Relaxed structures from a DFT study of interstitial H near the interface of SiO2 on Si0.75Ge0.25(001) strained to Si

They can include metastable forms and reference structures, such as a clean host or a free molecule. Learned potentials proposed many of the starting structures, and made any amorphous part.

A periodic cell (Ge20H7O69Si113, net moment 1 μB), relaxed in r2SCAN:
209
Lattice="10.8886 0 0 0 10.8886 0 0.5327 0.1803 30.2467" pbc="T T T"
O 2.823 8.206 0.145
O 8.335 2.723 0.238
Si 4.41 4.126 0.636
Si 1.664 7.113 0.588
Si 3.941 9.328 0.626
Si 1.291 1.287 0.702
Si 7.463 7.389 0.747
Si 9.151 9.115 0.739
Si 7.258 1.581 0.757
Si 9.452 3.79 0.828
Si 2.818 5.426 1.838
Si 5.591 8.213 1.931
Si 2.835 0.05 1.963
Si 5.694 2.784 2.048
Si 8.331 5.536 1.955
Si 0.105 8.217 1.958
Si 8.3 10.863 2.085
Si 0.055 2.616 2.166
Si 4.214 6.785 3.248
Si 4.227 1.413 3.311
Si 1.51 4.08 3.305
Si 1.48 9.566 3.335
Si 7.012 4.165 3.389
Si 9.711 6.817 3.362
Si 6.862 9.562 3.394
Si 9.623 1.289 3.51
Si 2.883 8.184 4.641
Si 2.886 2.767 4.691
Ge 0.151 5.422 4.743
Ge 5.545 5.459 4.735
Si 8.309 8.199 4.694
Ge 5.52 0.034 4.774
Si 8.324 2.77 4.769
Ge 0.137 10.835 4.832
Ge 1.536 1.41 6.14
Si 4.2 4.08 6.136
Ge 1.547 6.844 6.112
Ge 6.96 6.853 6.132
Si 4.17 9.511 6.125
Ge 6.942 1.42 6.158
Si 9.675 4.075 6.165
Si 9.622 9.488 6.175
Si 0.14 2.744 7.541
Si 5.56 2.766 7.531
Si 2.878 5.447 7.514
Si 8.321 5.447 7.51
Si 5.561 8.208 7.513
Si 11.017 8.164 7.514
Si 2.863 10.885 7.517
Si 8.304 10.897 7.526
Si 4.21 1.385 8.861
Si 9.65 1.385 8.888
Si 1.518 4.09 8.884
Si 6.962 4.095 8.875
Si 4.22 6.824 8.869
Si 9.666 6.811 8.876
Si 1.493 9.524 8.864
Si 6.937 9.547 8.884
Si 2.895 2.751 10.238
Si 2.862 8.18 10.225
Si 8.319 8.187 10.222
Si 8.311 2.758 10.262
Ge 11.013 5.431 10.276
Ge 5.595 5.458 10.265
Ge 5.553 10.916 10.269
Ge 11 10.87 10.262
Ge 1.542 1.379 11.633
Si 4.232 4.085 11.649
Si 4.191 9.511 11.625
Ge 6.941 1.42 11.698
Si 9.639 4.086 11.684
Ge 1.523 6.835 11.678
Ge 6.993 6.848 11.686
Si 9.622 9.504 11.651
Si 11.046 2.744 12.989
Si 2.945 5.463 13.027
Si 5.589 8.243 13.011
Si 10.967 8.171 13.039
Si 2.856 10.832 13.016
Si 8.289 10.858 13.027
Si 5.552 2.793 13.099
Si 8.331 5.457 13.106
Si 9.695 1.331 14.289
Si 1.551 4.099 14.314
Si 4.218 1.298 14.353
Si 4.284 6.889 14.379
Si 1.44 9.506 14.38
Si 6.924 9.543 14.448
Si 6.944 4.148 14.492
Si 9.657 6.853 14.494
Si 2.772 2.577 15.636
Si 8.378 2.688 15.651
Si 2.837 8.179 15.703
Si 10.887 10.781 15.653
Ge 11.119 5.446 15.759
Ge 5.712 5.703 15.889
Si 8.292 8.242 15.867
Ge 5.58 10.946 15.873
O 1.699 1.752 16.592
O 3.757 3.257 16.744
Si 9.984 3.753 16.941
Si 7.27 1.252 17.111
Si 1.798 6.614 17.109
Si 3.985 9.636 17.094
Si 9.394 9.835 17.153
Si 4.24 4.673 17.347
Ge 6.93 7.153 17.525
O 2.957 5.612 17.706
O 8.32 10.987 17.654
Si 0.788 2.427 17.795
H 3.023 10.549 17.775
H 9.426 4.302 18.177
O 6.718 2.174 18.344
O 1.05 7.296 18.382
O 9.958 9.065 18.494
H 1.681 3.291 18.599
Si 5.338 8.572 18.631
O 5.084 4.323 18.682
O 11.081 1.244 18.76
Si 6.349 3.477 19.231
O 9.576 6.488 19.222
Si 10.612 7.739 19.181
O 7.623 4.475 19.371
Si 8.013 6.063 19.458
O 5.924 9.846 19.513
O 4.697 7.54 19.746
Si 10.858 1.213 20.365
O 9.273 1.142 20.743
O 5.894 2.96 20.673
O 11.062 8.139 20.681
O 0.63 2.556 20.95
O 7.759 6.437 21.034
Si 5.613 10.361 21.025
O 0.672 10.763 20.959
O 4.604 0.727 21.125
O 3.252 2.94 21.222
Si 4.513 7.626 21.359
Si 4.697 2.296 21.52
O 1.563 4.916 21.645
Si 10.932 9.433 21.639
O 2.987 7.228 21.706
O 7.01 10.836 21.66
Si 1.776 3.299 21.805
O 4.906 9.134 21.819
Si 8.569 0.221 21.888
O 9.351 9.692 21.91
O 5.465 6.601 22.158
Si 6.981 6.125 22.428
Si 2.289 6.041 22.554
O 6.988 4.552 22.853
O 0.797 9.163 23.035
O 5.16 2.55 23.053
O 8.74 0.964 23.303
O 1.568 2.77 23.315
O 3.444 5.24 23.355
O 1.29 6.665 23.653
O 7.591 6.983 23.66
Si 6.197 3.522 23.84
H 2.036 3.19 24.045
Si 0.624 8.038 24.182
O 9.959 7.747 24.42
Si 8.081 1.223 24.747
O 7.202 2.581 24.684
O 5.357 4.419 24.897
Si 3.916 5.137 24.886
Si 8.542 7.234 24.945
O 7.172 10.819 25.159
O 1.287 8.545 25.549
O 2.767 4.202 25.555
O 4.018 6.601 25.551
O 9.306 1.453 25.775
O 8.719 5.831 25.752
O 7.957 8.387 25.93
O 5.431 8.846 25.951
H 2.755 10.565 25.983
Si 6.875 9.573 26.162
O 0.748 2.713 26.392
Si 4.524 7.684 26.646
Si 2.1 9.427 26.636
Si 10.149 2.26 26.886
Si 2.028 3.585 26.851
O 9.349 3.635 27.228
Si 8.959 5.212 27.229
O 3.231 8.431 27.276
O 3.097 2.634 27.597
O 5.268 4.175 27.651
O 6.921 10.203 27.66
O 1.621 4.82 27.801
O 5.378 6.854 27.756
O 1.078 9.99 27.759
O 10.168 6.057 27.933
O 5.364 1.47 27.964
O 10.349 1.224 28.122
O 7.585 5.385 28.056
Si 4.558 2.839 28.255
Si 6.003 5.469 28.326
Si 6.149 0.261 28.72
Si 0.575 5.562 28.781
Si 11.022 10.792 28.797
O 9.915 9.769 29.406
O 1.378 6.766 29.501
O 5.097 10.224 29.534
H 7.714 7.338 29.558
O 7.218 0.966 29.697
O 4.424 3.131 29.844
O 10.927 4.478 29.844
O 5.754 5.39 29.933
H 2.344 2.419 29.965
O 0.975 0.349 30.099

A periodic cell (Ge20H7O69Si113, charge +1), relaxed in HSE06:
209
Lattice="10.8886 0 0 0 10.8886 0 0.5327 0.1803 30.2467" pbc="T T T"
O 2.826 8.184 0.179
O 8.326 2.712 0.269
Si 4.409 4.121 0.638
Si 1.668 7.092 0.609
Si 1.291 1.258 0.709
Si 3.94 9.308 0.652
Si 7.252 1.566 0.769
Si 9.447 3.774 0.847
Si 7.467 7.376 0.777
Si 9.155 9.104 0.759
Si 2.828 5.417 1.858
Si 2.827 0.026 1.981
Si 8.33 5.521 1.977
Si 0.106 8.2 1.972
Si 5.593 8.197 1.951
Si 5.685 2.77 2.053
Si 8.3 10.851 2.099
Si 0.059 2.596 2.17
Si 4.219 1.399 3.315
Si 1.511 4.062 3.308
Si 4.216 6.775 3.265
Si 7.005 4.149 3.396
Si 9.709 6.805 3.373
Si 1.478 9.548 3.352
Si 6.863 9.549 3.404
Si 9.624 1.279 3.519
Si 2.884 2.755 4.694
Ge 0.152 5.407 4.745
Ge 5.545 5.446 4.745
Si 2.885 8.173 4.652
Si 8.31 8.189 4.699
Si 8.323 2.761 4.771
Ge 0.138 10.826 4.842
Ge 5.516 10.911 4.775
Si 4.194 4.066 6.137
Ge 1.546 6.83 6.113
Ge 6.96 6.844 6.137
Si 4.17 9.502 6.132
Ge 1.538 1.404 6.152
Ge 6.941 1.41 6.156
Si 9.672 4.067 6.168
Si 9.62 9.478 6.176
Si 0.137 2.743 7.548
Si 5.555 2.755 7.525
Si 2.876 5.435 7.512
Si 8.321 5.439 7.512
Si 5.561 8.201 7.517
Si 11.015 8.155 7.507
Si 2.868 10.875 7.524
Si 8.304 10.888 7.521
Si 4.216 1.376 8.864
Si 9.644 1.378 8.881
Si 1.516 4.094 8.89
Si 6.951 4.086 8.863
Si 4.216 6.811 8.863
Si 9.664 6.811 8.87
Si 1.494 9.508 8.857
Si 6.944 9.54 8.879
Si 2.897 2.748 10.228
Si 8.297 2.752 10.244
Si 2.863 8.166 10.218
Si 8.318 8.18 10.218
Ge 10.997 10.858 10.245
Ge 5.59 5.448 10.257
Ge 11.016 5.452 10.281
Ge 5.572 10.91 10.271
Ge 1.541 1.366 11.608
Si 4.224 4.077 11.644
Si 9.613 4.1 11.644
Si 4.21 9.486 11.601
Si 9.623 9.501 11.643
Ge 6.951 1.422 11.711
Ge 6.986 6.841 11.674
Ge 1.524 6.851 11.705
Si 11.009 2.74 12.915
Si 2.938 5.443 13.035
Si 5.584 8.221 13.011
Si 2.878 10.814 12.968
Si 8.299 10.842 13.032
Si 5.544 2.795 13.1
Si 8.322 5.456 13.088
Si 10.963 8.205 13.065
Si 4.224 1.256 14.331
Si 9.7 1.364 14.27
Si 1.478 4.075 14.265
Si 4.276 6.867 14.382
Si 1.493 9.54 14.39
Si 6.923 9.532 14.434
Si 6.936 4.153 14.478
Si 9.648 6.85 14.474
Si 2.644 2.473 15.517
Si 8.362 2.693 15.637
Si 11.123 0.149 15.696
Ge 11.105 5.441 15.741
Si 2.845 8.164 15.715
Si 8.341 8.284 15.84
Ge 5.681 5.66 15.899
Ge 5.586 10.923 15.875
O 1.371 1.469 16.387
O 3.486 3.152 16.733
Si 9.954 3.771 16.938
Si 7.285 1.238 17.098
Si 1.788 6.588 17.1
Si 3.991 9.623 17.103
Si 9.509 9.909 17.129
Si 4.141 4.547 17.286
Ge 6.931 7.177 17.504
O 8.373 0.109 17.602
O 2.918 5.548 17.672
H 3.018 10.556 17.743
Si 0.669 2.323 17.756
H 9.455 4.265 18.224
O 6.753 2.134 18.347
H 1.799 2.98 18.415
O 1.04 7.251 18.375
O 10.02 9.072 18.435
O 5.005 4.153 18.584
Si 5.344 8.579 18.648
O 10.95 1.181 18.736
Si 6.323 3.444 19.193
O 9.545 6.512 19.196
Si 10.613 7.737 19.165
O 7.552 4.501 19.272
Si 7.986 6.071 19.443
O 5.933 9.85 19.513
O 4.726 7.532 19.751
Si 10.827 1.215 20.37
O 5.886 2.978 20.652
O 11.054 8.158 20.652
O 9.264 1.181 20.799
O 0.663 2.575 20.82
O 0.659 10.776 20.946
O 7.75 6.384 21.025
Si 5.609 10.37 21.023
O 4.605 0.739 21.087
O 3.252 2.947 21.2
Si 4.522 7.629 21.366
Si 4.694 2.302 21.501
O 1.562 4.92 21.626
Si 10.92 9.441 21.625
O 2.999 7.214 21.688
O 7.002 10.842 21.66
Si 1.768 3.304 21.757
O 4.888 9.148 21.803
Si 8.556 0.221 21.915
O 9.339 9.697 21.875
O 5.486 6.63 22.173
Si 6.987 6.111 22.441
Si 2.284 6.043 22.544
O 6.961 4.544 22.866
O 5.154 2.537 23.029
O 0.782 9.172 23.014
O 1.502 2.737 23.237
O 8.726 0.92 23.343
O 3.425 5.24 23.355
O 1.277 6.684 23.619
O 7.634 6.96 23.652
Si 6.173 3.504 23.843
H 1.919 3.141 24.003
Si 0.625 8.053 24.172
O 9.968 7.766 24.437
O 7.178 2.561 24.674
Si 8.056 1.208 24.777
O 5.312 4.378 24.895
Si 3.883 5.117 24.89
Si 8.556 7.233 24.955
O 7.143 10.814 25.191
O 2.72 4.193 25.543
O 1.315 8.572 25.515
O 4.009 6.573 25.559
O 9.278 1.456 25.797
O 8.745 5.84 25.768
O 7.945 8.385 25.92
O 5.422 8.816 25.965
H 2.771 10.575 26.027
Si 6.855 9.556 26.181
O 0.738 2.688 26.401
Si 2.102 9.424 26.642
Si 4.51 7.657 26.655
Si 10.137 2.25 26.901
Si 2.013 3.57 26.854
O 9.354 3.633 27.241
Si 8.966 5.211 27.243
O 3.216 8.407 27.274
O 3.102 2.637 27.589
O 5.291 4.149 27.663
O 6.895 10.18 27.679
O 1.602 4.793 27.812
O 5.358 6.825 27.765
O 1.058 9.964 27.755
O 5.348 1.452 28
O 10.169 6.047 27.962
O 10.34 1.202 28.125
O 7.586 5.39 28.053
Si 4.553 2.831 28.265
Si 6.005 5.452 28.332
Si 6.139 0.244 28.744
Si 0.574 5.541 28.801
Si 11.016 10.772 28.799
O 9.917 9.754 29.43
O 1.391 6.729 29.529
H 7.72 7.317 29.591
O 5.099 10.212 29.573
O 7.213 0.95 29.714
O 4.4 3.143 29.849
O 10.92 4.468 29.87
O 5.763 5.374 29.939
H 2.372 2.386 29.987
O 0.979 0.334 30.093

A periodic cell (Ge20H7O69Si113, charge -1), relaxed in HSE06:
209
Lattice="10.8886 0 0 0 10.8886 0 0.5327 0.1803 30.2467" pbc="T T T"
O 2.826 8.198 0.175
O 8.326 2.724 0.273
Si 1.669 7.106 0.619
Si 1.295 1.281 0.725
Si 4.418 4.128 0.661
Si 3.94 9.323 0.656
Si 7.254 1.58 0.789
Si 7.47 7.391 0.78
Si 9.159 9.12 0.761
Si 9.446 3.788 0.855
Si 2.827 5.425 1.864
Si 2.826 0.036 1.989
Si 8.329 5.533 1.982
Si 0.105 8.21 1.979
Si 5.592 8.209 1.953
Si 5.687 2.777 2.075
Si 8.3 10.86 2.106
Si 0.055 2.611 2.181
Si 4.216 1.404 3.33
Si 1.51 4.072 3.319
Si 4.216 6.785 3.269
Si 7.007 4.161 3.408
Si 9.708 6.814 3.38
Si 1.476 9.555 3.358
Si 6.861 9.557 3.411
Si 9.622 1.287 3.526
Si 2.877 2.758 4.707
Si 2.879 8.176 4.658
Si 8.304 8.193 4.707
Si 8.319 2.764 4.779
Ge 0.148 5.414 4.755
Ge 5.541 5.455 4.752
Ge 0.131 10.828 4.847
Ge 5.513 10.915 4.788
Si 4.191 4.073 6.144
Ge 1.543 6.834 6.124
Ge 6.955 6.849 6.148
Si 4.162 9.503 6.138
Ge 1.527 1.402 6.159
Ge 6.936 1.415 6.168
Si 9.668 4.067 6.174
Si 9.613 9.48 6.185
Si 5.547 2.759 7.534
Si 2.87 5.434 7.522
Si 8.314 5.435 7.518
Si 5.549 8.2 7.525
Si 11.007 8.155 7.517
Si 2.855 10.871 7.53
Si 8.295 10.888 7.532
Si 11.014 2.737 7.553
Si 4.197 1.381 8.861
Si 9.633 1.377 8.896
Si 1.509 4.08 8.889
Si 6.946 4.085 8.876
Si 4.208 6.811 8.875
Si 9.661 6.8 8.874
Si 1.482 9.507 8.871
Si 6.924 9.544 8.887
Si 2.879 2.736 10.24
Si 2.85 8.159 10.231
Si 8.306 8.174 10.205
Si 8.281 2.746 10.263
Ge 5.576 5.439 10.271
Ge 11.012 5.427 10.278
Ge 5.543 10.92 10.271
Ge 10.99 10.862 10.26
Ge 1.533 1.362 11.639
Si 4.173 9.512 11.61
Si 9.603 9.488 11.63
Ge 6.91 1.424 11.721
Si 4.213 4.061 11.657
Si 9.626 4.072 11.659
Ge 1.52 6.816 11.703
Ge 6.979 6.841 11.671
Si 10.991 2.703 12.967
Si 5.57 8.243 12.981
Si 10.961 8.182 13.024
Si 2.82 10.784 13.024
Si 8.279 10.847 13
Si 5.492 2.769 13.14
Si 2.926 5.412 13.056
Si 8.317 5.44 13.072
Si 9.724 1.237 14.281
Si 1.497 4.021 14.307
Si 4.137 1.253 14.392
Si 4.274 6.899 14.356
Si 9.634 6.857 14.437
Si 6.915 9.536 14.413
Si 1.344 9.555 14.407
Si 6.93 4.159 14.469
Si 8.381 2.655 15.549
Si 2.767 2.606 15.72
Ge 11.096 5.453 15.684
Si 2.804 8.194 15.651
Si 0.291 0.22 15.788
Si 8.369 8.323 15.812
Ge 5.831 5.853 15.855
Ge 5.591 10.934 15.862
O 4.057 3.472 16.244
Si 9.949 3.76 16.836
Si 1.81 6.58 17.032
Si 9.556 9.932 17.007
Si 7.324 1.247 17.068
Si 3.973 9.624 17.062
O 2.099 2.259 17.177
Si 4.336 4.74 17.19
Ge 7.017 7.277 17.5
O 8.397 0.108 17.57
O 2.967 5.542 17.568
H 3.027 10.554 17.742
Si 0.758 2.698 17.982
H 9.261 4.385 17.968
O 6.801 2.165 18.325
O 1.093 7.223 18.345
O 10.054 9.058 18.34
O 5.059 4.228 18.544
Si 5.351 8.602 18.606
O 11.064 1.446 18.868
H 1.205 3.747 18.931
Si 10.651 7.749 19.083
Si 6.35 3.476 19.152
O 9.598 6.511 19.189
O 7.577 4.527 19.32
Si 8.033 6.098 19.412
O 5.904 9.88 19.504
O 4.748 7.549 19.733
Si 10.826 1.279 20.443
O 5.86 3 20.604
O 11.088 8.176 20.585
O 9.239 1.172 20.803
O 0.638 10.792 20.944
O 7.797 6.441 21.007
Si 5.593 10.383 21.011
O 4.602 0.759 21.114
O 0.578 2.554 21.173
O 3.23 2.951 21.235
Si 4.542 7.641 21.337
Si 4.693 2.33 21.479
Si 10.912 9.435 21.566
O 3.029 7.199 21.686
O 6.986 10.829 21.679
O 1.563 4.913 21.755
O 4.868 9.163 21.798
O 9.325 9.659 21.834
Si 8.549 0.187 21.891
Si 1.79 3.299 21.907
O 5.523 6.666 22.165
Si 7.031 6.157 22.404
Si 2.33 6.06 22.587
O 7.004 4.59 22.849
O 5.184 2.588 23.004
O 0.762 9.165 22.971
O 8.753 0.848 23.344
O 1.697 2.771 23.426
O 3.493 5.275 23.392
O 7.676 6.994 23.637
O 1.361 6.728 23.687
Si 6.22 3.536 23.807
H 2.164 3.228 24.128
Si 0.658 8.095 24.167
O 10.018 7.764 24.489
O 7.234 2.579 24.618
Si 8.089 1.215 24.752
O 5.383 4.389 24.905
Si 3.96 5.138 24.916
Si 8.579 7.257 24.949
O 7.151 10.856 25.225
O 1.35 8.685 25.484
O 2.798 4.224 25.593
O 4.079 6.589 25.592
O 9.313 1.482 25.772
O 8.732 5.862 25.774
O 7.964 8.416 25.912
O 5.442 8.85 26.004
H 2.839 10.631 26.101
Si 6.88 9.586 26.197
O 0.764 2.725 26.416
Si 4.538 7.683 26.687
Si 2.134 9.47 26.654
Si 10.158 2.272 26.887
Si 2.043 3.596 26.874
O 9.362 3.649 27.228
Si 8.971 5.226 27.24
O 3.222 8.418 27.279
O 3.113 2.647 27.618
O 5.293 4.175 27.679
O 6.924 10.195 27.702
O 1.622 4.817 27.83
O 5.379 6.857 27.809
O 1.075 9.987 27.765
O 5.367 1.47 28
O 10.179 6.059 27.954
O 10.348 1.218 28.11
O 7.596 5.396 28.064
Si 4.57 2.846 28.28
Si 6.019 5.47 28.357
Si 6.149 0.259 28.755
Si 0.577 5.556 28.809
Si 11.024 10.796 28.802
O 9.927 9.777 29.429
O 1.384 6.748 29.536
H 7.726 7.335 29.592
O 5.096 10.227 29.569
O 7.212 0.968 29.73
O 4.425 3.147 29.862
O 10.913 4.478 29.865
H 2.385 2.413 30.012
O 5.781 5.378 29.96
O 0.983 0.37 30.088

A periodic cell (Ge20H6O69Si113), relaxed in r2SCAN:
208
Lattice="10.8886 0 0 0 10.8886 0 0.5327 0.1803 30.2467" pbc="T T T"
O 8.331 2.728 0.246
O 2.82 8.211 0.154
Si 4.406 4.137 0.638
Si 1.662 7.118 0.598
Si 3.94 9.334 0.631
Si 1.288 1.291 0.708
Si 9.146 9.124 0.744
Si 7.252 1.587 0.762
Si 9.449 3.795 0.833
Si 7.458 7.396 0.755
Si 2.816 5.432 1.849
Si 5.585 8.218 1.94
Si 2.831 0.054 1.971
Si 8.326 5.541 1.963
Si 0.099 8.223 1.966
Si 5.686 2.79 2.053
Si 8.293 10.868 2.094
Si 0.049 2.619 2.174
Si 4.219 1.418 3.32
Si 1.503 4.083 3.314
Si 4.208 6.792 3.26
Si 1.473 9.572 3.345
Si 7.004 4.17 3.397
Si 9.703 6.822 3.372
Si 6.854 9.566 3.405
Si 9.615 1.294 3.52
Si 2.877 2.771 4.703
Ge 5.537 5.464 4.747
Si 2.873 8.188 4.654
Si 8.299 8.202 4.706
Ge 5.509 0.036 4.785
Si 8.312 2.774 4.779
Ge 0.141 5.424 4.755
Ge 0.127 10.84 4.844
Si 4.189 4.085 6.148
Ge 1.536 6.846 6.125
Ge 6.949 6.858 6.148
Si 4.157 9.516 6.14
Ge 1.523 1.417 6.156
Ge 6.93 1.424 6.17
Si 9.663 4.078 6.179
Si 9.61 9.491 6.186
Si 5.546 2.769 7.544
Si 2.864 5.448 7.529
Si 8.307 5.448 7.526
Si 5.546 8.211 7.53
Si 11.001 8.164 7.526
Si 2.846 10.886 7.532
Si 8.29 10.898 7.539
Si 11.015 2.749 7.562
Si 4.187 1.394 8.872
Si 9.636 1.381 8.905
Si 1.501 4.101 8.91
Si 6.947 4.095 8.892
Si 4.204 6.822 8.887
Si 9.653 6.813 8.893
Si 1.474 9.522 8.881
Si 6.92 9.553 8.901
Si 2.842 8.176 10.243
Si 8.299 8.183 10.235
Si 2.872 2.752 10.261
Si 8.301 2.759 10.278
Ge 11.001 5.447 10.311
Ge 5.574 5.451 10.285
Ge 5.531 10.93 10.279
Ge 10.981 10.864 10.284
Si 4.167 9.52 11.626
Ge 1.515 1.377 11.657
Ge 6.912 1.437 11.709
Si 4.208 4.082 11.677
Si 9.631 4.084 11.704
Ge 1.511 6.848 11.73
Ge 6.976 6.842 11.698
Si 9.599 9.492 11.673
Si 11.02 2.732 13.026
Si 5.558 8.242 12.999
Si 2.831 10.827 13.032
Si 8.239 10.85 13.015
Si 5.532 2.801 13.135
Si 2.917 5.443 13.075
Si 8.312 5.446 13.118
Si 10.945 8.182 13.097
Si 9.608 1.335 14.285
Si 4.195 1.281 14.363
Si 1.534 4.061 14.38
Si 4.261 6.909 14.385
Si 1.416 9.546 14.438
Si 6.888 9.528 14.441
Si 6.91 4.186 14.529
Si 9.647 6.808 14.525
Si 2.894 2.641 15.713
Si 8.322 2.708 15.684
Si 2.802 8.16 15.723
Si 10.887 10.909 15.732
Ge 11.081 5.383 15.833
Si 8.279 8.232 15.835
Ge 5.764 5.84 15.907
Ge 5.552 10.922 15.877
O 4.109 3.401 16.473
O 2.116 2.041 17.025
Si 10.049 3.581 16.977
Si 7.235 1.227 17.118
Si 1.794 6.563 17.128
Si 3.964 9.611 17.104
Si 9.364 9.812 17.098
Si 0.538 1.69 17.228
Si 4.334 4.75 17.326
Ge 6.978 7.224 17.553
O 8.294 10.958 17.642
O 2.938 5.518 17.686
H 3.002 10.518 17.792
O 6.705 2.139 18.37
H 9.7 3.925 18.368
O 1.101 7.282 18.413
O 9.971 9.032 18.419
Si 5.36 8.609 18.638
O 11.133 1.124 18.725
O 5.107 4.32 18.68
Si 6.388 3.485 19.212
O 9.627 6.473 19.213
Si 10.641 7.749 19.164
O 7.677 4.477 19.26
Si 8.061 6.058 19.431
O 5.926 9.911 19.484
O 4.755 7.577 19.771
Si 10.945 1.266 20.316
O 9.368 1.251 20.747
O 5.979 3.027 20.69
O 11.071 8.213 20.652
O 0.76 2.642 20.76
O 7.786 6.391 21.012
Si 5.661 10.436 20.999
O 0.739 10.84 20.992
O 4.645 0.796 21.11
O 3.34 3.042 21.194
Si 4.58 7.691 21.384
Si 4.76 2.361 21.511
O 1.627 5.002 21.582
Si 10.967 9.501 21.625
O 7.071 10.937 21.579
Si 1.836 3.381 21.707
O 3.05 7.313 21.74
O 4.992 9.202 21.819
Si 8.623 0.319 21.858
O 9.389 9.782 21.887
O 5.522 6.659 22.185
Si 7.029 6.143 22.431
Si 2.332 6.101 22.538
O 7.018 4.582 22.891
O 0.815 9.198 23.022
O 5.196 2.584 23.057
O 1.547 2.824 23.196
O 8.739 1.035 23.294
O 3.465 5.277 23.349
O 1.31 6.702 23.629
O 7.676 7.014 23.633
Si 6.216 3.553 23.867
H 1.986 3.218 23.956
Si 0.663 8.078 24.175
O 10.008 7.788 24.468
Si 8.086 1.248 24.748
O 7.205 2.607 24.724
O 5.357 4.446 24.911
Si 3.914 5.161 24.887
Si 8.582 7.261 24.95
O 7.184 10.833 25.144
O 2.758 4.223 25.538
O 1.362 8.593 25.521
O 4.009 6.619 25.564
O 9.313 1.457 25.779
O 8.737 5.854 25.755
O 7.968 8.407 25.926
O 5.442 8.855 25.944
H 2.789 10.619 26.042
Si 6.882 9.591 26.153
O 0.753 2.72 26.377
Si 4.534 7.7 26.652
Si 2.129 9.459 26.65
Si 2.028 3.599 26.837
Si 10.156 2.27 26.884
O 9.361 3.647 27.224
Si 8.966 5.225 27.23
O 3.253 8.458 27.295
O 3.1 2.651 27.585
O 5.273 4.185 27.655
O 6.918 10.223 27.65
O 1.614 4.824 27.796
O 5.39 6.866 27.758
O 1.072 9.987 27.76
O 10.169 6.069 27.945
O 5.357 1.479 27.974
O 10.362 1.236 28.123
O 7.59 5.39 28.054
Si 4.554 2.853 28.256
Si 6.009 5.478 28.328
Si 6.146 0.269 28.722
Si 0.577 5.565 28.786
Si 11.024 10.798 28.799
O 9.911 9.783 29.413
O 1.384 6.764 29.509
O 5.101 10.226 29.539
H 7.707 7.345 29.567
O 7.216 0.972 29.7
O 4.413 3.148 29.844
O 10.927 4.481 29.85
O 5.757 5.398 29.935
H 2.341 2.426 29.974
O 0.981 0.35 30.1
